Relaxed structures from a DFT study of these cases:
- the reaction C5H7O2* + H2O → Hacac + OH* at a full inhibitor layer of acetylacetone (enol) (bound by Hacac + OH* → C5H7O2* + H2O; 3.0 per nm²) on hydroxylated monoclinic ZrO2(-111), with 4.5 bridging OH per nm²
- H2O adsorbed on a full inhibitor layer of acetylacetone (enol) (bound by Hacac + OH* → C5H7O2* + H2O; 3.0 per nm²) on hydroxylated monoclinic ZrO2(-111), with 4.5 bridging OH per nm²

They can include metastable forms and reference structures, such as a clean host or a free molecule. Learned potentials proposed many of the starting structures, and made any amorphous part.

A slab (C20H38O83Zr36), relaxed in r2SCAN+rVV10 with the first 45 atoms held:
177
Lattice="11.9703 0 0 -4.9808 11.1149 0 0 0 30" pbc="T T F"
H 0.136 2.003 6.001
H 6.455 5.707 6.001
H 0.808 9.414 6
H 7.439 2.711 6.131
H 1.79 6.416 6.131
H -3.862 10.115 6.135
O -0.314 2.757 6.399
O 6.005 6.461 6.4
O 0.357 10.167 6.4
O 7.946 3.331 6.665
O 2.297 7.037 6.664
O -3.355 10.739 6.665
O 10.665 0.424 7.316
O 5.014 4.129 7.315
O -0.636 7.834 7.316
O 4.149 0.677 7.63
O 8.146 0.699 7.563
Zr 9.684 2.355 7.648
O -1.501 4.382 7.631
O 2.496 4.404 7.561
Zr 4.033 6.059 7.648
O -3.155 8.109 7.562
O 4.819 8.087 7.63
Zr -1.617 9.764 7.648
Zr 3.741 2.632 8.046
Zr -1.91 6.337 8.046
Zr 4.411 10.042 8.046
Zr 6.226 0.108 8.101
Zr 0.575 3.813 8.1
Zr 6.894 7.518 8.101
O 1.751 2.014 8.175
O 8.07 5.719 8.178
O 2.42 9.424 8.178
Zr 0.501 0.4 8.405
Zr 6.821 4.106 8.405
Zr 1.17 7.811 8.405
O 5.89 2.14 8.743
O 0.24 5.845 8.743
O 6.559 9.55 8.743
O -0.659 2.231 9.026
O 5.661 5.936 9.027
O 0.01 9.641 9.027
O 8.57 3.07 9.241
O 2.919 6.775 9.241
O -2.731 10.48 9.241
O 3.807 3.032 9.988
O -1.846 6.718 9.982
O 4.475 10.431 9.973
O 6.67 0.195 10.311
O 1.035 3.9 10.321
O 7.353 7.595 10.315
O 0.244 0.316 10.545
O 6.564 4.028 10.544
O 0.91 7.723 10.544
Zr 6.229 9.443 10.838
Zr 5.54 2.053 10.874
Zr -0.095 5.741 10.859
O 4.24 0.47 11.016
O -1.405 4.166 11.022
O 4.919 7.872 11.019
Zr -0.266 2.344 11.176
Zr 6.047 6.044 11.173
Zr 0.389 9.753 11.174
Zr 8.63 3.543 11.254
Zr 2.974 7.264 11.251
Zr -2.675 10.974 11.254
O 9.752 1.725 11.431
O 4.106 5.449 11.442
O -1.558 9.147 11.428
Zr 8.418 0.159 11.541
Zr 2.806 3.854 11.591
Zr -2.849 7.558 11.571
O 1.806 1.878 11.858
O 8.12 5.562 11.868
O 2.454 9.283 11.85
O 7.307 1.996 12.073
O 1.671 5.695 12.085
O -3.993 9.396 12.076
O -1.116 6.601 12.445
O 5.166 10.276 12.409
O 4.541 2.904 12.483
O -0.194 2.851 13.19
O 6.138 6.552 13.221
O 0.45 10.256 13.197
O -2.315 11.078 13.443
O 8.992 3.63 13.465
O 3.331 7.391 13.456
O 8.093 0.074 13.64
O 2.46 3.768 13.7
O -3.205 7.466 13.672
O 0.201 0.194 14.026
Zr 1.544 1.766 13.998
Zr 7.869 5.444 13.975
Zr 2.179 9.192 13.988
O 6.569 3.872 14.141
O 0.908 7.584 14.131
Zr 2.055 5.778 14.241
Zr -3.599 9.49 14.216
Zr 7.708 2.054 14.262
Zr 5.23 10.741 14.338
Zr -1.105 7.033 14.442
Zr 4.58 3.349 14.512
O 0.137 5.193 14.728
O 5.803 1.467 14.775
Zr -1.257 3.609 14.803
Zr 5.015 7.344 14.767
O 6.469 8.927 14.767
Zr -0.645 11.02 14.822
O 9.769 1.564 14.907
O 4.079 5.382 14.853
O -1.585 9.031 14.863
O 3.299 1.772 15.12
O -2.363 5.465 15.079
O 3.957 9.223 15.068
O 0.438 2.482 15.674
O 1.046 9.827 15.703
O 6.786 6.148 15.774
O -3.288 10.54 16.101
O 8.033 2.777 16.302
O 2.235 6.437 16.368
H 0.844 2.781 16.488
H -0.116 8.362 16.517
H 1.408 10.24 16.489
O -0.348 7.42 16.648
O 5.143 3.7 16.667
H 0.525 6.98 16.654
H 11.317 0.638 16.814
O -1.384 3.923 17.027
C 7.133 6.043 17.03
H -2.835 6.714 17.037
O 4.833 7.648 16.951
H 7.97 0.15 17.116
H 7.939 8.008 17.132
H 6.33 9.991 17.112
O -0.77 11.039 17.108
H 2.438 3.812 17.233
C -3.729 10.945 17.221
H 6.439 1.027 17.338
C 8.227 2.208 17.419
C 6.755 10.948 17.434
H 0.842 4.574 17.46
C 2.536 5.886 17.484
C 8.182 7.003 17.489
C 7.469 0.943 17.691
C 5.624 4.115 17.736
C 1.881 4.577 17.795
C 6.594 5.145 17.921
C 4.431 7.371 18.107
C 3.527 0.096 18.153
C 2.124 0.218 18.237
C 10.129 3.619 18.16
C 9.095 2.699 18.393
C 3.416 6.442 18.405
H 11.462 0.029 18.47
H 8.301 7.01 18.572
H 7.502 0.655 18.742
H 4.312 2.797 18.799
H 1.95 4.32 18.851
H 6.95 5.239 18.94
C 5.174 3.427 19.005
H 6.184 8.17 19.048
H -0.885 5.271 19.114
H 1.7 0.45 19.205
C 5.117 8.076 19.247
H 5.26 0.544 19.344
H 4.707 9.089 19.31
H 8.987 2.321 19.402
H 5.994 2.805 19.378
C -1.169 4.246 19.357
H 3.379 6.063 19.418
C 4.29 0.068 19.457
H -0.253 3.698 19.596
H -0.514 10.132 19.709
H 4.94 4.152 19.786
H -1.813 4.234 20.235
H 4.95 7.581 20.202
H 3.738 0.526 20.276

A slab (C20H38O83Zr36), relaxed in r2SCAN+rVV10 with the first 45 atoms held:
177
Lattice="11.9703 0 0 -4.9808 11.1149 0 0 0 30" pbc="T T F"
H 0.136 2.003 6.001
H 6.455 5.707 6.001
H 0.808 9.414 6
H 7.439 2.711 6.131
H 1.79 6.416 6.131
H -3.862 10.115 6.135
O -0.314 2.757 6.399
O 6.005 6.461 6.4
O 0.357 10.167 6.4
O 7.946 3.331 6.665
O 2.297 7.037 6.664
O -3.355 10.739 6.665
O 10.665 0.424 7.316
O 5.014 4.129 7.315
O -0.636 7.834 7.316
O 4.149 0.677 7.63
O 8.146 0.699 7.563
Zr 9.684 2.355 7.648
O -1.501 4.382 7.631
O 2.496 4.404 7.561
Zr 4.033 6.059 7.648
O -3.155 8.109 7.562
O 4.819 8.087 7.63
Zr -1.617 9.764 7.648
Zr 3.741 2.632 8.046
Zr -1.91 6.337 8.046
Zr 4.411 10.042 8.046
Zr 6.226 0.108 8.101
Zr 0.575 3.813 8.1
Zr 6.894 7.518 8.101
O 1.751 2.014 8.175
O 8.07 5.719 8.178
O 2.42 9.424 8.178
Zr 0.501 0.4 8.405
Zr 6.821 4.106 8.405
Zr 1.17 7.811 8.405
O 5.89 2.14 8.743
O 0.24 5.845 8.743
O 6.559 9.55 8.743
O -0.659 2.231 9.026
O 5.661 5.936 9.027
O 0.01 9.641 9.027
O 8.57 3.07 9.241
O 2.919 6.775 9.241
O -2.731 10.48 9.241
O 3.805 3.027 9.988
O -1.848 6.715 9.976
O 4.474 10.428 9.976
O 6.672 0.195 10.315
O 1.038 3.896 10.318
O 7.345 7.597 10.311
O 0.244 0.315 10.545
O 6.564 4.027 10.544
O 0.91 7.723 10.544
Zr -0.086 5.731 10.84
Zr 6.224 9.447 10.841
Zr 5.544 2.051 10.873
O 4.243 0.468 11.024
O -1.402 4.168 11.028
O 4.916 7.87 11.025
Zr -0.263 2.337 11.179
Zr 6.04 6.04 11.176
Zr 0.389 9.756 11.181
Zr 8.63 3.542 11.258
Zr 2.971 7.264 11.254
Zr -2.674 10.973 11.263
O 9.751 1.724 11.425
O 4.101 5.448 11.442
O -1.562 9.144 11.424
Zr 8.421 0.161 11.549
Zr -2.871 7.569 11.546
Zr 2.803 3.848 11.596
O 1.813 1.869 11.865
O 8.118 5.563 11.868
O 2.453 9.283 11.853
O 7.309 1.997 12.079
O 1.662 5.698 12.089
O -3.999 9.402 12.081
O -1.12 6.618 12.409
O 5.175 10.275 12.421
O 4.543 2.911 12.473
O -0.198 2.821 13.179
O 6.136 6.555 13.223
O 0.442 10.233 13.209
O 8.993 3.633 13.474
O 3.317 7.387 13.463
O -2.3 11.053 13.463
O 8.104 0.072 13.644
O -3.205 7.471 13.639
O 2.456 3.757 13.698
Zr 1.542 1.76 14.017
Zr 7.87 5.448 13.982
Zr 2.189 9.198 13.997
O 0.209 0.179 14.057
O 6.577 3.876 14.149
O 0.901 7.589 14.204
Zr -3.586 9.477 14.236
Zr 7.71 2.053 14.28
Zr 2.049 5.774 14.252
Zr -1.099 7.015 14.349
Zr 5.239 10.733 14.355
Zr 4.586 3.341 14.494
O 5.79 1.483 14.734
O 0.107 5.196 14.659
Zr -1.246 3.603 14.805
O 4.079 5.368 14.831
Zr 5.008 7.316 14.782
O 6.493 8.918 14.824
O 9.78 1.553 14.915
O -1.57 8.96 14.932
Zr -0.633 11.008 14.863
O 3.31 1.773 15.149
O -2.361 5.5 15.082
O 3.978 9.2 15.087
O 1.145 9.967 15.645
O 0.47 2.531 15.665
O 6.764 6.145 15.775
O -3.167 10.602 16.082
O 8.044 2.78 16.324
O 2.161 6.359 16.342
H 0.974 2.995 16.366
H 1.255 9.905 16.595
O 5.133 3.673 16.673
H 11.467 0.761 16.785
H -0.181 7.951 16.8
O -1.385 3.923 16.977
C 7.085 6.055 17.04
H -2.932 6.839 17.011
O 4.63 7.416 16.968
H 7.856 0.138 17.079
H 2.945 3.103 17.079
H 2.479 4.568 17.118
H 6.433 10.11 17.056
O -0.664 10.981 17.144
H -0.229 6.205 17.213
H 7.775 8.056 17.189
C -3.612 11.009 17.202
C 1.708 7.11 17.267
H 6.418 1.093 17.391
C 8.274 2.172 17.418
O 2.239 3.675 17.415
C 6.875 11.052 17.398
C 8.089 7.059 17.508
C 0.221 7.17 17.464
C 7.455 0.95 17.7
C 5.601 4.106 17.744
C 6.56 5.146 17.926
C 3.969 7.924 17.91
C 10.316 3.423 18.103
C 2.567 7.851 18.074
C 3.625 0.07 18.182
C 2.232 0.246 18.239
C 9.248 2.547 18.347
H 11.579 0.122 18.435
H -0.05 7.457 18.48
H 8.236 7.038 18.587
H 7.519 0.638 18.742
H 4.649 9.766 18.731
H 4.405 2.678 18.815
H 0.304 3.559 18.933
H 6.899 5.259 18.949
H 2.139 8.392 18.91
H 5.789 8.427 18.921
C 5.125 3.463 19.026
C 4.735 8.698 18.952
H 1.796 0.512 19.192
C -0.724 3.784 19.228
H 9.221 2.06 19.313
H 5.341 0.508 19.401
H -0.776 4.864 19.39
C 4.372 0.024 19.494
H 5.978 3.053 19.573
H 4.657 4.213 19.669
H -0.429 10.087 19.737
H 4.331 8.533 19.952
H -0.972 3.276 20.159
H 3.807 0.47 20.311

A slab (C20H36O82Zr36), relaxed in r2SCAN+rVV10 with the first 45 atoms held:
174
Lattice="11.9703 0 0 -4.9808 11.1149 0 0 0 30" pbc="T T F"
H 0.136 2.003 6.001
H 6.455 5.707 6.001
H 0.808 9.414 6
H 7.439 2.711 6.131
H 1.79 6.416 6.131
H -3.862 10.115 6.135
O -0.314 2.757 6.399
O 6.005 6.461 6.4
O 0.357 10.167 6.4
O 7.946 3.331 6.665
O 2.297 7.037 6.664
O -3.355 10.739 6.665
O 10.665 0.424 7.316
O 5.014 4.129 7.315
O -0.636 7.834 7.316
O 4.149 0.677 7.63
O 8.146 0.699 7.563
Zr 9.684 2.355 7.648
O -1.501 4.382 7.631
O 2.496 4.404 7.561
Zr 4.033 6.059 7.648
O -3.155 8.109 7.562
O 4.819 8.087 7.63
Zr -1.617 9.764 7.648
Zr 3.741 2.632 8.046
Zr -1.91 6.337 8.046
Zr 4.411 10.042 8.046
Zr 6.226 0.108 8.101
Zr 0.575 3.813 8.1
Zr 6.894 7.518 8.101
O 1.751 2.014 8.175
O 8.07 5.719 8.178
O 2.42 9.424 8.178
Zr 0.501 0.4 8.405
Zr 6.821 4.106 8.405
Zr 1.17 7.811 8.405
O 5.89 2.14 8.743
O 0.24 5.845 8.743
O 6.559 9.55 8.743
O -0.659 2.231 9.026
O 5.661 5.936 9.027
O 0.01 9.641 9.027
O 8.57 3.07 9.241
O 2.919 6.775 9.241
O -2.731 10.48 9.241
O 3.804 3.029 9.986
O -1.849 6.714 9.976
O 4.473 10.425 9.977
O 6.672 0.196 10.315
O 1.037 3.896 10.32
O 7.346 7.596 10.31
O 0.244 0.314 10.546
O 6.564 4.027 10.544
O 0.91 7.724 10.543
Zr -0.084 5.733 10.84
Zr 6.225 9.445 10.842
Zr 5.54 2.052 10.872
O 4.242 0.465 11.023
O -1.401 4.169 11.031
O 4.918 7.871 11.03
Zr -0.266 2.339 11.179
Zr 6.043 6.041 11.181
Zr 0.389 9.755 11.178
Zr 8.63 3.547 11.256
Zr 2.972 7.265 11.255
Zr -2.674 10.965 11.261
O 9.748 1.727 11.422
O 4.103 5.449 11.444
O -1.561 9.14 11.421
Zr 8.422 0.161 11.548
Zr -2.872 7.566 11.55
Zr 2.805 3.852 11.595
O 1.811 1.866 11.863
O 8.117 5.564 11.87
O 2.454 9.284 11.854
O 7.309 1.999 12.079
O 1.665 5.701 12.086
O -4.003 9.397 12.086
O -1.121 6.616 12.408
O 5.185 10.285 12.424
O 4.536 2.904 12.467
O -0.207 2.803 13.19
O 6.144 6.561 13.228
O 0.446 10.238 13.208
O 8.996 3.637 13.47
O 3.316 7.395 13.465
O -2.312 11.036 13.453
O 8.104 0.075 13.641
O -3.201 7.467 13.646
O 2.451 3.758 13.697
Zr 1.551 1.75 13.998
Zr 7.864 5.448 13.992
Zr 2.187 9.2 13.998
O 0.218 0.173 14.109
O 6.566 3.881 14.12
O 0.898 7.59 14.19
Zr -3.584 9.468 14.249
Zr 7.703 2.061 14.263
Zr 2.051 5.775 14.255
Zr -1.097 7.01 14.348
Zr 5.237 10.731 14.359
Zr 4.573 3.341 14.497
O 0.103 5.185 14.644
O 5.806 1.494 14.755
Zr -1.261 3.604 14.805
O 4.087 5.375 14.804
Zr 5.007 7.317 14.783
O 6.49 8.907 14.827
O 9.774 1.551 14.929
O -1.564 8.961 14.928
Zr -0.631 11.005 14.855
O 3.312 1.751 15.096
O -2.355 5.492 15.084
O 3.974 9.21 15.087
O 0.492 2.527 15.675
O 1.128 9.948 15.659
O 6.771 6.115 15.805
O -3.145 10.553 16.122
O 8.121 2.933 16.27
O 2.139 6.358 16.325
H 0.935 2.983 16.395
O 5.045 3.707 16.641
H 1.326 10.01 16.594
H 11.434 0.709 16.799
H -0.189 7.96 16.798
O 4.593 7.421 16.948
O -1.265 3.961 16.998
O 4.329 0.034 17.109
H 7.92 0.291 17.07
C 7.035 5.995 17.084
H -2.892 6.488 17.109
H 6.494 10.066 17.107
H 6.443 1.234 17.228
H -0.259 6.202 17.176
C -3.596 11.06 17.196
C 1.685 7.092 17.253
H 8.008 7.881 17.259
C 8.285 2.331 17.377
C 0.198 7.158 17.448
C 6.895 11.033 17.422
C 7.45 1.114 17.627
C 8.159 6.846 17.582
C 5.203 4.366 17.684
C 3.936 7.926 17.898
C 6.31 5.227 17.962
C 3.64 0.431 18.092
C 10.35 3.503 18.12
C 2.541 7.83 18.075
C 2.238 0.49 18.158
C 9.23 2.698 18.345
H 11.609 0.117 18.459
H -0.078 7.43 18.468
H 3.511 3.39 18.573
H 3.502 5.163 18.627
H 7.428 0.832 18.679
C 4.13 4.272 18.737
H 8.267 6.805 18.665
H 4.656 9.777 18.662
H 2.109 8.361 18.915
H 5.753 8.415 18.918
C 4.706 8.716 18.925
H 0.311 3.521 19.032
H 6.506 5.407 19.013
H 1.794 0.859 19.072
H 5.113 1.618 19.086
C 4.419 0.812 19.326
H 9.14 2.234 19.319
C -0.709 3.833 19.274
H -0.684 4.918 19.403
H 0.039 11.07 19.639
H 4.536 4.279 19.749
H 4.284 8.601 19.923
H 3.776 1.121 20.149
H -1.022 3.37 20.209

A slab (C15H30O81Zr36), relaxed in r2SCAN+rVV10 with the first 45 atoms held:
162
Lattice="11.9703 0 0 -4.9808 11.1149 0 0 0 30" pbc="T T F"
H 0.136 2.003 6.001
H 6.455 5.707 6.001
H 0.808 9.414 6
H 7.439 2.711 6.131
H 1.79 6.416 6.131
H -3.862 10.115 6.135
O -0.314 2.757 6.399
O 6.005 6.461 6.4
O 0.357 10.167 6.4
O 7.946 3.331 6.665
O 2.297 7.037 6.664
O -3.355 10.739 6.665
O 10.665 0.424 7.316
O 5.014 4.129 7.315
O -0.636 7.834 7.316
O 4.149 0.677 7.63
O 8.146 0.699 7.563
Zr 9.684 2.355 7.648
O -1.501 4.382 7.631
O 2.496 4.404 7.561
Zr 4.033 6.059 7.648
O -3.155 8.109 7.562
O 4.819 8.087 7.63
Zr -1.617 9.764 7.648
Zr 3.741 2.632 8.046
Zr -1.91 6.337 8.046
Zr 4.411 10.042 8.046
Zr 6.226 0.108 8.101
Zr 0.575 3.813 8.1
Zr 6.894 7.518 8.101
O 1.751 2.014 8.175
O 8.07 5.719 8.178
O 2.42 9.424 8.178
Zr 0.501 0.4 8.405
Zr 6.821 4.106 8.405
Zr 1.17 7.811 8.405
O 5.89 2.14 8.743
O 0.24 5.845 8.743
O 6.559 9.55 8.743
O -0.659 2.231 9.026
O 5.661 5.936 9.027
O 0.01 9.641 9.027
O 8.57 3.07 9.241
O 2.919 6.775 9.241
O -2.731 10.48 9.241
O 3.801 3.03 9.984
O -1.86 6.697 9.985
O 4.465 10.406 9.989
O 6.677 0.185 10.315
O 1.033 3.901 10.32
O 7.347 7.598 10.319
O 0.239 0.309 10.544
O 6.565 4.026 10.545
O 0.916 7.723 10.539
Zr -0.088 5.731 10.838
Zr 5.539 2.046 10.873
Zr 6.23 9.444 10.854
O 4.245 0.465 11.023
O -1.397 4.166 11.069
O 4.918 7.875 11.055
Zr -0.268 2.334 11.172
Zr 6.048 6.038 11.177
Zr 0.388 9.747 11.157
Zr -2.682 10.959 11.249
Zr 8.624 3.532 11.264
Zr 2.972 7.262 11.262
O 9.74 1.719 11.403
O 4.1 5.453 11.438
O -1.57 9.137 11.383
Zr 8.42 0.155 11.566
Zr 2.804 3.855 11.595
Zr -2.874 7.575 11.576
O 1.805 1.868 11.852
O 8.126 5.553 11.88
O 2.444 9.276 11.888
O 7.304 1.986 12.08
O 1.658 5.708 12.103
O -4.006 9.399 12.113
O -1.079 6.661 12.41
O 5.215 10.32 12.449
O 4.532 2.913 12.46
O -0.23 2.709 13.194
O 6.149 6.546 13.215
O 0.42 10.184 13.184
O -2.323 11.032 13.387
O 8.98 3.609 13.486
O 3.273 7.398 13.478
O 8.076 0.058 13.661
O 2.437 3.739 13.695
O -3.201 7.444 13.669
Zr 1.547 1.743 13.994
Zr 7.864 5.433 13.995
Zr 2.157 9.205 14.03
O 6.565 3.857 14.151
O 0.258 0.155 14.299
Zr 7.674 2.035 14.305
Zr 2.067 5.749 14.287
Zr -3.539 9.474 14.338
Zr -1.089 6.946 14.357
Zr 5.249 10.725 14.391
Zr 4.568 3.328 14.491
O 0.942 7.57 14.472
O 0.086 5.127 14.581
O 5.753 1.431 14.684
O 4.09 5.367 14.738
Zr -1.269 3.552 14.803
Zr 5.017 7.321 14.755
O -1.487 8.899 14.839
Zr -0.701 10.977 14.762
O 9.754 1.537 14.94
O 6.501 8.892 14.857
O 3.306 1.75 15.102
O -2.363 5.458 15.106
O 3.97 9.211 15.075
O 0.54 2.551 15.708
O 6.742 6.117 15.79
O 1.014 10.03 15.774
O -2.662 10.553 16.043
H 1.034 3.179 16.245
H 0.795 9.247 16.291
H 1.858 0.214 16.386
O 7.827 2.647 16.367
O 2.057 5.9 16.466
O 5.011 3.741 16.622
O 4.424 7.276 16.837
O -1.584 3.672 16.939
C 7.003 6.025 17.071
H -2.952 6.617 17.08
H -0.389 7.484 17.122
H 7.881 7.957 17.243
H -0.315 5.716 17.317
C 1.597 6.714 17.324
H 6.912 0.248 17.352
C 7.977 2.082 17.494
C 0.123 6.66 17.643
C 8.087 6.93 17.561
H 5.914 1.624 17.731
C 5.256 4.305 17.704
C 3.742 7.931 17.677
H 4.49 9.901 17.677
C 6.88 1.167 17.949
C 10.246 2.987 17.995
C 6.318 5.224 17.955
C 2.388 7.677 17.962
C 9.106 2.242 18.31
C 4.435 9.062 18.379
H 0.27 2.477 18.471
H 8.207 6.893 18.642
H 5.458 8.772 18.621
H -0.069 6.822 18.706
H 1.912 8.304 18.705
H 3.931 2.986 18.751
H 3.503 4.699 18.797
C 4.337 3.991 18.856
H 6.96 0.916 19.007
C -0.564 2.996 18.953
H 6.548 5.387 19
H -0.244 4.024 19.133
H 9.101 1.725 19.261
H 3.909 9.394 19.273
H 4.816 4.115 19.826
H -0.79 2.508 19.899
